Relaxed structures: CdS0.3125Se0.6875/CdSe on GaSb(001)

Each layer is strained to the substrate's lattice, and an alloy is one quasirandom cell.

A superlattice of the two layers (Cd48S9Se39), relaxed in r2SCAN:
96
Lattice="8.6394 0 0 0 8.6394 0 0 0 36.1235" pbc="T T T"
Cd 0.002 4.332 0.734
Cd 4.318 4.32 0.759
Cd 0.056 8.626 0.8
Cd 4.263 8.638 0.827
Se 2.149 4.335 2.269
Se 6.491 4.337 2.269
S 2.148 8.623 2.271
Se 6.491 8.623 2.282
Cd 2.1 2.102 3.7
Cd 6.545 2.166 3.774
Cd 2.154 6.536 3.756
Cd 6.484 6.473 3.834
S 0.027 2.166 5.191
Se 4.298 2.168 5.177
S 0.024 6.474 5.184
S 4.295 6.473 5.172
Cd 0.063 4.324 6.593
Cd 4.254 4.38 6.644
Cd 0.005 8.637 6.556
Cd 4.315 8.581 6.606
S 2.146 4.328 8.085
Se 6.491 4.328 8.081
Se 2.146 8.632 8.104
Se 6.493 8.632 8.094
Cd 2.16 2.225 9.544
Cd 6.477 2.161 9.617
Cd 2.155 6.415 9.558
Cd 6.481 6.479 9.63
Se 0.024 2.156 11.118
Se 4.294 2.156 11.121
Se 0.023 6.483 11.118
Se 4.294 6.483 11.123
Cd 0.003 4.324 12.633
Cd 4.314 4.318 12.65
Cd 4.247 0.001 12.679
Cd 0.069 8.632 12.663
Se 6.487 8.622 14.12
Se 2.15 4.336 14.173
Se 6.487 4.339 14.161
S 2.149 8.622 14.153
Cd 2.087 2.095 15.587
Cd 6.556 2.147 15.636
Cd 2.158 6.543 15.658
Cd 6.48 6.494 15.708
Se 4.309 2.147 17.049
S 0.015 2.145 17.081
S 0.012 6.494 17.068
S 4.306 6.495 17.065
Cd 0.01 4.326 18.45
Cd 4.309 4.372 18.49
Cd 0.001 8.633 18.478
Cd 4.319 8.589 18.518
Se 2.147 4.331 20.016
Se 6.492 4.331 19.994
Se 2.148 8.628 20.028
Se 6.493 8.628 20.023
Cd 2.159 2.163 21.544
Cd 6.482 2.167 21.537
Cd 2.15 6.476 21.568
Cd 6.49 6.472 21.561
Se 4.322 2.161 23.078
Se 8.638 2.162 23.083
Se 4.323 6.478 23.088
Se 8.638 6.478 23.108
Cd 0 0.006 24.63
Cd 4.321 0.003 24.623
Cd 0 4.313 24.632
Cd 4.321 4.317 24.625
Se 2.162 0.001 26.162
Se 6.478 0.001 26.162
Se 2.162 4.318 26.161
Se 6.478 4.318 26.162
Cd 2.16 2.161 27.7
Cd 6.48 2.16 27.699
Cd 2.16 6.478 27.698
Cd 6.48 6.479 27.697
Se -0.001 2.163 29.233
Se 4.321 2.163 29.231
Se -0.001 6.476 29.233
Se 4.321 6.476 29.232
Cd 0 0 30.763
Cd 4.321 0.001 30.759
Cd 4.325 4.319 30.773
Cd 8.635 4.319 30.776
Se 2.162 0.002 32.29
Se 6.478 0.003 32.294
Se 2.162 4.316 32.301
Se 6.478 4.317 32.322
Cd 2.163 2.156 33.835
Cd 2.169 6.483 33.825
Cd 6.472 6.493 33.841
Cd 6.478 2.147 33.851
Se 0.008 6.499 35.348
Se 0.008 2.139 35.374
Se 4.312 2.139 35.383
Se 4.312 6.5 35.377
